Relaxed structures from a DFT study of C on Si's site near the interface of SiO2 on the polar faces of 4H-SiC

They can include metastable forms and reference structures, such as a clean host or a free molecule. Learned potentials proposed many of the starting structures, and made any amorphous part.

A periodic cell (C92H8O63Si119, charge -2), relaxed in r2SCAN:
282
Lattice="11.0972 0 0 -0.4268 11.089 0 -0.8096 0.6209 25.9901" pbc="T T T"
C 4.059 4.62 0.495
C 4.933 1.614 0.62
C 3.169 7.619 0.635
C 7.949 1.037 0.726
C 1.874 2.373 0.747
C 0.963 5.292 0.72
C 6.15 6.854 0.7
C 8.265 9.023 0.692
C 2.308 10.552 0.747
C 10.84 0.104 0.758
C 9.999 3.045 0.776
C 7.022 3.882 0.776
C 9.174 6.059 0.808
C 0.173 8.281 0.796
C 5.296 9.804 0.771
Si 3.62 2.881 1.215
Si 2.747 5.842 1.163
Si 6.584 2.166 1.343
Si 5.728 5.121 1.295
Si 7.844 7.316 1.347
Si 4.871 8.077 1.335
Si 1.885 8.81 1.339
Si 7.022 10.315 1.262
Si 1.448 0.652 1.372
Si 0.593 3.57 1.377
Si 8.726 4.311 1.388
Si -0.236 6.576 1.43
Si 9.971 9.492 1.372
Si 4.025 11.032 1.35
Si 9.621 1.358 1.486
C 3.603 2.887 3.147
C 2.733 5.832 3.117
C 6.576 2.143 3.227
C 5.71 5.103 3.19
C 7.86 7.311 3.227
C 4.862 8.064 3.213
C 1.886 8.797 3.224
C 7.017 10.305 3.181
C 4.017 11.027 3.229
C 1.45 0.66 3.251
C 9.583 1.38 3.32
C 0.6 3.599 3.254
C 8.718 4.348 3.258
C -0.239 6.563 3.281
C 9.982 9.513 3.251
Si 5.289 3.376 3.839
Si 2.322 4.115 3.818
Si 4.428 6.332 3.823
Si 6.574 8.563 3.835
Si 6.151 0.42 3.857
Si 3.165 1.17 3.852
Si 0.19 1.887 3.92
Si 8.279 2.624 3.89
Si 10.427 4.836 3.893
Si 7.42 5.586 3.854
Si 1.478 7.063 3.85
Si 9.564 7.796 3.888
Si 3.587 9.299 3.862
Si 0.6 10.019 3.878
Si 8.707 10.744 3.896
C 6.143 0.408 5.744
C 5.285 3.369 5.734
C 2.315 4.116 5.728
C 7.416 5.587 5.74
C 4.425 6.334 5.72
C 1.467 7.066 5.742
C 6.565 8.558 5.726
C 3.155 1.166 5.75
C 0.173 1.891 5.792
C 8.271 2.623 5.766
C 10.417 4.843 5.768
C 9.561 7.801 5.765
C 3.579 9.297 5.75
C 0.596 10.024 5.767
C 8.699 10.749 5.772
Si 1.453 0.662 6.411
Si 9.551 1.388 6.398
Si 6.558 2.128 6.382
Si 3.583 2.885 6.39
Si 0.611 3.623 6.394
Si 8.701 4.354 6.382
Si 5.701 5.1 6.361
Si 2.733 5.835 6.388
Si -0.243 6.573 6.383
Si 7.839 7.32 6.366
Si 4.856 8.059 6.371
Si 1.879 8.792 6.395
Si 9.986 9.526 6.404
Si 6.989 10.27 6.398
Si 4.007 11.02 6.39
C 8.697 4.352 8.249
C 5.69 5.1 8.231
C 7.83 7.328 8.229
C 1.443 0.667 8.295
C 9.543 1.386 8.264
C 6.548 2.118 8.256
C 3.576 2.88 8.283
C 0.606 3.626 8.27
C 2.72 5.835 8.278
C -0.247 6.58 8.253
C 4.85 8.058 8.25
C 1.87 8.794 8.276
C 9.981 9.532 8.277
C 6.982 10.273 8.275
C 3.997 11.018 8.273
Si 6.958 3.85 8.845
Si 9.125 6.113 8.849
Si 7.838 0.905 8.937
Si 4.847 1.646 8.944
Si 1.871 2.398 8.941
Si 9.998 3.101 8.878
Si 3.995 4.605 8.925
Si 1.012 5.348 8.939
Si 6.128 6.822 8.882
Si 3.152 7.561 8.928
Si 0.161 8.299 8.924
Si 8.266 9.043 8.909
Si 5.272 9.78 8.919
Si 2.297 10.518 8.925
Si -0.702 11.259 8.929
C 10 3.089 10.739
C 6.945 3.836 10.688
C 9.106 6.128 10.685
C 6.116 6.805 10.747
C 7.832 0.893 10.829
C 1.86 2.407 10.842
C 3.989 4.607 10.825
C 3.157 7.567 10.806
C 0.152 8.296 10.813
C 8.273 9.046 10.779
C 5.254 9.791 10.793
C 2.284 10.522 10.807
C -0.712 11.267 10.818
C 4.837 1.648 10.862
C 0.999 5.349 10.852
Si 8.684 4.369 11.126
Si 1.428 0.668 11.428
Si 5.73 5.087 11.385
Si -0.332 6.571 11.441
Si 7.779 7.343 11.414
Si 1.87 8.786 11.432
Si 9.962 9.534 11.435
Si 9.523 1.403 11.484
Si 6.574 2.14 11.452
Si 3.56 2.899 11.507
Si 0.553 3.623 11.489
Si 2.728 5.862 11.473
Si 4.921 8.069 11.471
Si 6.958 10.194 11.482
Si 3.988 10.99 11.479
C 8.675 4.376 12.85
C 6.548 8.524 13.211
C 1.432 0.667 13.281
C 5.767 5.063 13.255
C 7.699 7.392 13.283
C 1.868 8.789 13.306
C 9.961 9.549 13.317
C 6.585 2.14 13.369
C 0.512 3.627 13.446
C 2.751 5.888 13.382
C -0.402 6.569 13.357
C 5.008 8.081 13.352
C 6.928 10.111 13.353
C 3.987 10.973 13.396
C 9.505 1.418 13.466
C 3.542 2.913 13.461
Si 7.554 5.499 13.817
Si 8.293 2.888 13.898
Si 10.124 4.811 13.892
Si 4.578 6.345 13.928
Si 1.354 7.088 13.927
Si 9.405 7.849 13.921
Si 0.584 10.026 13.908
Si 6.145 0.364 13.979
Si 3.131 1.134 13.965
Si 0.167 1.851 14.018
Si 5.317 3.391 13.952
Si 3.597 9.194 14.024
Si 8.617 10.7 14.001
Si 2.222 4.204 14.059
C 8.643 4.402 15.172
H 1.215 7.162 15.379
O 9.229 7.947 15.538
O 6.018 0.532 15.586
O 2.94 1.019 15.596
O 5.5 3.61 15.578
O 4.839 6.157 15.552
O 3.35 8.952 15.639
O 0.653 10.193 15.554
O 8.618 10.491 15.635
O 0.41 1.63 15.677
O 2.015 4.468 15.686
Si 1.529 0.52 16.239
H 8.62 4.432 16.257
Si 8.411 9.059 16.427
Si 5.228 4.904 16.514
O 6.882 8.699 16.716
Si 6.266 0.916 17.125
H 10.402 1.678 17.053
Si 2.454 5.14 17.107
O 2.514 6.748 17.083
Si 3.197 8.238 17.11
O 7.486 1.984 17.27
O 3.931 4.571 17.423
O 6.343 5.226 17.635
O 4.93 1.659 17.708
O 4.663 8.161 17.72
O 1.268 11.481 17.835
O 10.03 1.496 17.93
O 9.199 9.031 17.857
O 6.197 10.688 17.936
O 2.158 9.075 18.042
Si 5.963 9.054 18.232
O 1.564 4.585 18.346
Si 8.662 2.206 18.356
O 8.888 3.812 18.52
O 9.147 6.495 18.718
Si 1.615 10.307 18.936
Si 8.643 8.025 19.004
O 7.048 8.161 19.137
Si 4.636 2.266 19.178
Si 5.966 5.09 19.244
O 3.058 2.604 19.36
O 5.498 3.572 19.532
Si 8.819 5.111 19.48
Si 1.944 3.712 19.67
H 4.964 6.057 19.681
O 5.097 9.527 19.698
O 8.214 1.527 19.764
O 0.248 10.052 19.762
O 7.332 5.263 20.098
O 2.72 10.642 20.078
O 5.128 1.149 20.226
O 0.587 3.006 20.211
O 9.312 8.485 20.401
Si 4.325 10.667 20.456
O 9.857 4.874 20.699
O 2.465 4.689 20.892
Si -0.862 9.71 20.873
Si 8.728 1.172 21.244
Si -0.461 3.597 21.307
O 9.302 10.98 21.27
O 9.602 2.452 21.746
O 1.068 6.719 21.788
O 4.712 10.558 22.059
O 7.429 0.952 22.213
Si 1.674 5.263 22.184
O -0.122 9.111 22.202
O 0.457 4.214 22.523
Si 0.218 7.661 22.793
Si 5.666 11.484 22.977
O 9.972 6.825 23.215
O 2.561 5.503 23.52
O 5.173 1.492 23.731
O 8.823 4.465 24.091
O 1.153 7.866 24.11
O 4.164 3.682 24.223
O 9.742 2.031 24.328
O 5.098 5.984 24.317
O 3.94 8.18 24.278
O 6.676 8.244 24.284
O 2.374 10.104 24.329
O 8.718 10.363 24.336
O 6.176 10.665 24.278
O -0.006 11.258 24.329
O 2.617 1.583 24.361
Si 9.586 5.882 24.461
Si 3.705 5.155 24.606
Si 4.097 2.169 24.706
Si 5.323 7.509 24.823
Si 2.447 8.553 24.781
Si 7.311 9.675 24.825
Si 1.495 11.317 24.893
Si 9.624 11.625 24.884
Si 8.775 3.127 25.038
O 7.407 2.161 25.315
O -0.107 5.643 25.284
O 8.542 6.759 25.35
H 0.977 3.003 25.643
H 6.244 4.492 25.673
H -0.659 8.855 25.691
H 4.459 10.435 25.668

A periodic cell (C92H8O63Si119, charge +2), relaxed in r2SCAN:
282
Lattice="11.0972 0 0 -0.4268 11.089 0 -0.8096 0.6209 25.9901" pbc="T T T"
C 4.055 4.64 0.506
C 3.162 7.628 0.62
C 7.957 1.044 0.738
C 4.926 1.641 0.65
C 0.967 5.305 0.728
C 6.153 6.867 0.698
C 8.271 9.031 0.701
C 10.845 0.116 0.762
C 1.881 2.387 0.762
C 10.009 3.055 0.787
C 7.029 3.894 0.778
C 9.179 6.071 0.815
C 0.177 8.293 0.804
C 5.299 9.82 0.784
C 2.312 10.564 0.758
Si 3.621 2.905 1.229
Si 2.749 5.857 1.164
Si 6.591 2.179 1.343
Si 5.733 5.134 1.286
Si 7.848 7.324 1.345
Si 4.871 8.087 1.323
Si 1.891 8.821 1.334
Si 7.029 10.325 1.265
Si 1.454 0.666 1.372
Si 0.6 3.583 1.379
Si 8.734 4.321 1.387
Si -0.23 6.589 1.432
Si 9.977 9.504 1.37
Si 4.029 11.048 1.355
Si 9.629 1.369 1.492
C 2.747 5.847 3.132
C 6.593 2.156 3.239
C 3.616 2.904 3.167
C 5.727 5.115 3.198
C 7.873 7.321 3.237
C 4.876 8.074 3.218
C 1.902 8.807 3.231
C 7.032 10.315 3.196
C 4.033 11.041 3.242
C 1.464 0.674 3.261
C 9.599 1.394 3.335
C 0.615 3.614 3.268
C 8.733 4.36 3.269
C -0.225 6.575 3.293
C 9.997 9.525 3.261
Si 3.182 1.183 3.846
Si 5.308 3.391 3.836
Si 2.336 4.13 3.818
Si 4.447 6.342 3.817
Si 1.493 7.076 3.847
Si 6.591 8.573 3.828
Si 6.169 0.435 3.854
Si 0.207 1.901 3.917
Si 8.296 2.637 3.889
Si 10.442 4.848 3.892
Si 7.436 5.597 3.851
Si 9.58 7.807 3.882
Si 3.604 9.311 3.853
Si 0.618 10.03 3.869
Si 8.725 10.758 3.893
C 2.337 4.128 5.747
C 4.456 6.342 5.737
C 6.594 8.567 5.742
C 6.171 0.427 5.76
C 3.183 1.178 5.757
C 0.199 1.903 5.805
C 8.297 2.639 5.786
C 5.313 3.384 5.751
C 10.439 4.854 5.787
C 7.443 5.598 5.759
C 1.488 7.076 5.758
C 9.585 7.811 5.777
C 3.608 9.308 5.757
C 0.624 10.034 5.773
C 8.727 10.765 5.788
Si 1.484 0.672 6.39
Si 9.581 1.407 6.393
Si 6.587 2.148 6.382
Si 3.611 2.895 6.375
Si 0.633 3.631 6.39
Si 8.727 4.367 6.381
Si 5.732 5.108 6.362
Si 2.76 5.849 6.375
Si -0.223 6.582 6.378
Si 7.871 7.328 6.361
Si 4.884 8.071 6.354
Si 1.909 8.803 6.379
Si 10.016 9.538 6.384
Si 7.017 10.285 6.38
Si 4.036 11.033 6.375
C 1.485 0.675 8.29
C 9.58 1.41 8.293
C 6.588 2.143 8.293
C 3.614 2.889 8.287
C 0.633 3.632 8.296
C 8.732 4.365 8.286
C 5.736 5.105 8.272
C 2.759 5.85 8.287
C -0.224 6.584 8.282
C 7.873 7.33 8.261
C 4.887 8.072 8.257
C 1.911 8.802 8.284
C 10.021 9.543 8.28
C 7.017 10.287 8.281
C 4.037 11.031 8.283
Si 7.874 0.916 8.916
Si 4.883 1.658 8.933
Si 1.915 2.401 8.914
Si 10.022 3.13 8.896
Si 7.017 3.866 8.88
Si 4.025 4.611 8.901
Si 1.057 5.356 8.915
Si 9.157 6.101 8.87
Si 6.158 6.842 8.861
Si 3.195 7.576 8.91
Si 0.205 8.308 8.897
Si 8.306 9.061 8.87
Si 5.308 9.792 8.897
Si 2.337 10.529 8.905
Si -0.653 11.272 8.895
C 7.879 0.912 10.847
C 1.922 2.407 10.826
C 10.027 3.123 10.822
C 7.021 3.86 10.792
C 4.018 4.612 10.821
C 1.057 5.355 10.837
C 9.147 6.1 10.788
C 6.158 6.842 10.759
C 3.21 7.582 10.834
C 0.206 8.301 10.802
C 8.313 9.074 10.769
C 5.309 9.796 10.802
C 2.336 10.531 10.802
C -0.65 11.275 10.793
C 4.884 1.659 10.881
Si 8.738 4.355 11.316
Si 5.729 5.108 11.329
Si 7.854 7.368 11.312
Si 1.488 0.676 11.405
Si 9.597 1.39 11.436
Si 0.644 3.621 11.441
Si -0.237 6.58 11.408
Si 1.917 8.812 11.424
Si 10.033 9.549 11.386
Si 7.006 10.26 11.425
Si 6.603 2.139 11.462
Si 3.607 2.904 11.504
Si 2.769 5.871 11.463
Si 4.92 8.09 11.459
Si 4.025 11.001 11.475
C 8.644 4.481 13.239
C 5.716 5.108 13.234
C 1.492 0.682 13.264
C -0.289 6.568 13.331
C 7.749 7.51 13.255
C 1.926 8.816 13.301
C 10.043 9.548 13.265
C 6.98 10.123 13.323
C 9.6 1.383 13.388
C 6.62 2.124 13.42
C 0.626 3.608 13.363
C 2.791 5.914 13.38
C 5.098 8.136 13.415
C 4.019 10.989 13.402
C 3.608 2.934 13.488
Si 7.357 5.753 13.48
Si 9.554 7.848 13.841
C 6.653 8.599 13.835
Si 8.344 2.64 13.894
Si 10.431 4.823 13.854
Si 4.555 6.394 13.949
Si 1.442 7.13 13.933
Si 0.65 10.053 13.9
Si 8.709 10.699 13.909
Si 6.155 0.336 13.999
Si 3.171 1.152 13.981
Si 0.246 1.855 13.996
Si 5.365 3.409 13.992
Si 2.291 4.221 14.06
Si 3.622 9.237 14.061
C 9.054 4.067 14.866
O 6.82 8.565 15.267
H 1.242 7.202 15.373
O 9.375 7.882 15.454
O 0.666 10.222 15.54
O 8.647 10.464 15.533
O 2.955 1.033 15.603
O 0.431 1.669 15.645
O 5.636 3.7 15.587
O 1.927 4.512 15.649
H 8.475 4.615 15.614
O 4.813 6.192 15.554
O 5.619 11.447 15.604
O 3.347 8.927 15.658
Si 8.272 8.952 16.024
Si 1.529 0.553 16.243
Si 5.19 4.95 16.541
Si 2.375 5.133 17.106
O 2.431 6.749 17.087
Si 3.076 8.246 17.135
Si 6.204 0.686 17.176
H 10.427 1.82 17.164
O 7.443 1.717 17.286
O 3.857 4.533 17.334
O 8.424 8.855 17.589
O 4.867 1.419 17.729
O 6.248 5.34 17.679
O 1.644 0.439 17.833
O 4.531 8.135 17.807
O 6.038 10.346 17.904
O 9.994 1.507 17.966
O 2.097 9.136 18.061
O 1.495 4.572 18.33
Si 8.576 2.139 18.374
O 8.681 3.77 18.422
O 8.884 6.457 18.651
Si 5.522 9.026 18.713
Si 8.283 7.94 18.921
Si 1.464 10.344 18.953
Si 4.55 2.193 19.13
O 6.688 8.009 19.182
O 2.998 2.607 19.257
O 5.503 3.457 19.336
Si 5.878 5.021 19.281
Si 8.691 5.043 19.44
O 0.036 10.027 19.61
Si 1.882 3.692 19.664
O 8.111 1.476 19.77
H 4.807 5.878 19.776
O 4.752 9.53 20.014
O 7.235 5.18 20.14
O 0.538 2.964 20.192
O 9.039 8.603 20.159
O 2.46 10.706 20.192
O 4.964 1.15 20.279
O 9.816 4.829 20.565
Si 4.013 10.777 20.704
Si 10.058 9.69 20.773
O 2.428 4.651 20.876
Si 8.639 1.167 21.269
Si -0.517 3.582 21.276
O 9.205 10.973 21.265
O 9.514 2.464 21.712
O 1.04 6.703 21.738
O -0.276 9.011 22.026
O 7.328 0.936 22.206
Si 1.638 5.255 22.172
O 4.488 10.693 22.245
O 0.392 4.223 22.475
Si 0.178 7.644 22.738
Si 5.61 11.535 23.082
O 9.958 6.795 23.196
O 2.514 5.52 23.507
O 5.222 1.587 23.849
O 1.128 7.944 24.022
O 8.827 4.467 24.104
O 4.091 3.709 24.223
O 9.764 2.04 24.315
O 5.072 5.993 24.312
O 3.929 8.184 24.265
O 6.674 8.248 24.279
O 2.391 10.127 24.337
O 8.702 10.382 24.331
O 6.152 10.655 24.31
O -0.006 11.237 24.332
O 2.613 1.593 24.37
Si 9.587 5.884 24.472
Si 3.667 5.186 24.602
Si 4.065 2.216 24.753
Si 5.315 7.517 24.814
Si 2.432 8.568 24.753
Si 7.311 9.674 24.833
Si 1.494 11.325 24.901
Si 9.627 11.632 24.882
Si 8.796 3.127 25.044
O 7.447 2.14 25.332
O -0.095 5.673 25.287
O 8.55 6.774 25.358
H 0.99 3.021 25.656
H 6.252 4.503 25.673
H -0.653 8.864 25.698
H 4.458 10.452 25.681

A periodic cell (C92H8O63Si119, charge +1, net moment 1 μB), relaxed in r2SCAN:
282
Lattice="11.0972 0 0 -0.4268 11.089 0 -0.8096 0.6209 25.9901" pbc="T T T"
C 4.06 4.639 0.504
C 4.931 1.638 0.648
C 3.168 7.629 0.624
C 7.96 1.045 0.736
C 0.971 5.305 0.727
C 6.157 6.868 0.699
C 8.275 9.032 0.701
C 10.85 0.116 0.762
C 1.885 2.386 0.759
C 10.012 3.055 0.784
C 7.032 3.894 0.777
C 9.184 6.072 0.811
C 0.182 8.293 0.802
C 5.303 9.82 0.782
C 2.317 10.564 0.756
Si 3.625 2.902 1.23
Si 2.753 5.857 1.166
Si 6.595 2.179 1.345
Si 5.737 5.135 1.29
Si 7.853 7.326 1.347
Si 4.876 8.089 1.328
Si 1.895 8.822 1.339
Si 7.033 10.325 1.266
Si 1.459 0.665 1.376
Si 0.604 3.583 1.38
Si 8.737 4.322 1.385
Si -0.226 6.59 1.432
Si 9.982 9.504 1.373
Si 4.032 11.047 1.359
Si 9.633 1.369 1.492
C 2.75 5.849 3.127
C 6.594 2.156 3.236
C 3.619 2.903 3.163
C 5.727 5.117 3.196
C 7.875 7.324 3.235
C 4.877 8.077 3.217
C 1.904 8.81 3.233
C 7.034 10.316 3.192
C 4.034 11.04 3.242
C 1.468 0.672 3.261
C 9.602 1.393 3.331
C 0.618 3.614 3.263
C 8.735 4.362 3.263
C -0.222 6.577 3.29
C 10 9.526 3.26
Si 5.308 3.392 3.837
Si 2.34 4.131 3.818
Si 4.447 6.347 3.821
Si 1.496 7.077 3.85
Si 6.591 8.576 3.833
Si 6.17 0.434 3.857
Si 3.185 1.183 3.853
Si 0.211 1.901 3.917
Si 8.298 2.639 3.886
Si 10.445 4.85 3.889
Si 7.437 5.6 3.851
Si 9.581 7.809 3.886
Si 3.605 9.312 3.862
Si 0.618 10.03 3.878
Si 8.726 10.756 3.895
C 5.311 3.387 5.743
C 2.343 4.132 5.737
C 4.452 6.351 5.733
C 6.589 8.572 5.74
C 6.17 0.423 5.757
C 3.185 1.177 5.764
C 0.203 1.904 5.797
C 8.297 2.64 5.773
C 10.443 4.857 5.774
C 7.441 5.604 5.75
C 1.491 7.079 5.754
C 9.584 7.814 5.775
C 3.606 9.31 5.764
C 0.62 10.034 5.782
C 8.725 10.761 5.783
Si 1.482 0.674 6.403
Si 9.582 1.404 6.381
Si 6.585 2.146 6.371
Si 3.612 2.899 6.383
Si 0.641 3.636 6.38
Si 8.728 4.371 6.372
Si 5.727 5.117 6.357
Si 2.762 5.851 6.383
Si -0.218 6.585 6.375
Si 7.864 7.336 6.363
Si 4.883 8.075 6.371
Si 1.907 8.803 6.392
Si 10.009 9.537 6.401
Si 7.016 10.285 6.391
Si 4.038 11.03 6.39
C 5.722 5.118 8.245
C 1.481 0.676 8.3
C 9.582 1.404 8.26
C 6.58 2.139 8.26
C 3.612 2.892 8.29
C 0.646 3.639 8.265
C 8.73 4.371 8.259
C 2.758 5.852 8.291
C -0.218 6.592 8.262
C 7.859 7.345 8.25
C 4.888 8.075 8.278
C 1.907 8.803 8.293
C 10.008 9.542 8.3
C 7.017 10.293 8.296
C 4.038 11.025 8.3
Si 6.991 3.87 8.835
Si 9.156 6.129 8.841
Si 7.879 0.939 8.898
Si 4.882 1.661 8.938
Si 1.909 2.409 8.927
Si 10.041 3.121 8.85
Si 4.029 4.615 8.92
Si 1.05 5.357 8.917
Si 6.16 6.834 8.884
Si 3.192 7.574 8.929
Si 0.199 8.309 8.913
Si 8.291 9.057 8.911
Si 5.316 9.792 8.926
Si 2.333 10.528 8.922
Si -0.662 11.276 8.909
C 10.051 3.113 10.717
C 6.981 3.858 10.691
C 9.143 6.142 10.703
C 7.886 0.952 10.818
C 1.903 2.413 10.841
C 4.027 4.61 10.834
C 1.041 5.357 10.834
C 6.157 6.82 10.777
C 3.206 7.577 10.849
C 0.194 8.306 10.815
C 8.279 9.062 10.845
C 2.335 10.526 10.819
C -0.667 11.282 10.809
C 4.881 1.654 10.876
C 5.333 9.791 10.869
Si 8.726 4.366 11.113
Si 1.477 0.678 11.418
Si 9.601 1.447 11.446
Si 6.601 2.184 11.444
Si 5.758 5.087 11.395
Si -0.272 6.573 11.416
Si 7.836 7.302 11.417
Si 1.906 8.802 11.442
Si 10.014 9.553 11.404
Si 7.032 10.332 11.382
Si 3.594 2.902 11.508
Si 0.603 3.633 11.465
Si 2.756 5.849 11.466
Si 4.932 8.042 11.486
Si 4.027 11.001 11.482
C 8.732 4.332 12.838
O 7.093 10.61 13.194
C 1.484 0.661 13.278
C 5.794 5.044 13.278
C -0.34 6.554 13.32
C 7.753 7.25 13.334
C 1.908 8.79 13.325
C 9.964 9.56 13.278
C 9.591 1.462 13.443
C 6.624 2.187 13.387
C 0.555 3.63 13.422
C 2.756 5.854 13.371
C 5.055 7.978 13.425
C 4.077 10.95 13.41
C 3.575 2.901 13.478
Si 7.605 5.396 13.816
Si 8.359 2.885 13.905
Si 10.179 4.797 13.873
Si 4.532 6.248 13.937
Si 1.394 7.074 13.923
Si 9.498 7.813 13.869
Si 0.617 10.034 13.913
Si 8.746 10.819 13.923
Si 6.168 0.492 13.957
Si 3.175 1.123 13.977
Si 0.245 1.879 14.011
Si 5.33 3.4 13.981
C 6.519 7.987 14.044
Si 2.235 4.188 14.065
Si 3.638 9.169 14.078
C 8.702 4.395 15.17
C 6.784 8.443 15.266
H 1.235 7.14 15.371
O 9.477 7.959 15.494
O 8.535 10.506 15.502
O 5.754 11.444 15.549
O 2.976 0.972 15.602
O 5.509 3.594 15.611
O 4.716 6.104 15.564
O 0.634 10.208 15.556
O 0.458 1.665 15.667
O 1.979 4.462 15.678
O 3.357 8.909 15.682
Si 8.345 8.972 16.095
Si 1.539 0.532 16.244
H 8.675 4.428 16.256
Si 5.163 4.882 16.541
Si 6.25 0.689 17.14
Si 2.385 5.102 17.124
O 2.418 6.72 17.117
Si 3.075 8.207 17.143
H 10.457 1.82 17.156
O 7.473 1.722 17.307
O 3.864 4.527 17.43
O 6.263 5.283 17.646
O 4.902 1.409 17.695
O 8.635 8.957 17.662
O 4.531 8.111 17.822
O 6.057 10.329 17.838
O 1.241 11.501 17.839
O 10.029 1.508 17.963
O 2.092 9.098 18.069
O 1.489 4.538 18.344
Si 8.614 2.132 18.386
O 8.722 3.758 18.473
O 8.949 6.471 18.665
Si 5.562 9.012 18.666
Si 8.371 7.969 18.921
Si 1.483 10.317 18.954
Si 4.581 2.177 19.105
O 6.761 8.014 19.078
Si 5.902 5.002 19.249
O 3.024 2.579 19.271
O 5.539 3.432 19.35
Si 8.723 5.058 19.451
O 0.061 10.021 19.64
Si 1.901 3.665 19.668
O 8.154 1.442 19.773
H 4.838 5.863 19.751
O 4.844 9.521 20
O 7.253 5.199 20.117
O 5.003 1.121 20.241
O 0.557 2.944 20.214
O 9.054 8.588 20.229
O 2.509 10.658 20.178
O 9.838 4.84 20.59
Si 4.063 10.749 20.677
Si 10.086 9.687 20.805
O 2.445 4.63 20.881
Si 8.664 1.16 21.279
Si -0.5 3.58 21.285
O 9.241 10.973 21.303
O 9.522 2.469 21.72
O 1.059 6.692 21.744
O -0.236 9.014 22.057
O 7.346 0.934 22.211
Si 1.656 5.241 22.172
O 4.517 10.679 22.227
O 0.41 4.215 22.488
Si 0.2 7.632 22.748
Si 5.623 11.528 23.075
O 9.971 6.791 23.195
O 2.531 5.51 23.507
O 5.22 1.575 23.836
O 1.146 7.921 24.036
O 8.831 4.467 24.102
O 4.114 3.706 24.228
O 9.764 2.038 24.316
O 5.08 5.995 24.312
O 3.938 8.189 24.268
O 6.68 8.249 24.28
O 2.387 10.122 24.333
O 8.709 10.381 24.333
O 6.16 10.655 24.31
O -0.001 11.243 24.332
O 2.62 1.591 24.368
Si 9.593 5.882 24.471
Si 3.679 5.181 24.606
Si 4.074 2.21 24.753
Si 5.322 7.518 24.819
Si 2.441 8.566 24.761
Si 7.318 9.674 24.836
Si 1.499 11.325 24.902
Si 9.632 11.632 24.885
Si 8.797 3.128 25.045
O 7.446 2.144 25.328
O -0.091 5.669 25.287
O 8.556 6.775 25.354
H 0.993 3.018 25.654
H 6.253 4.503 25.672
H -0.647 8.867 25.697
H 4.46 10.452 25.68
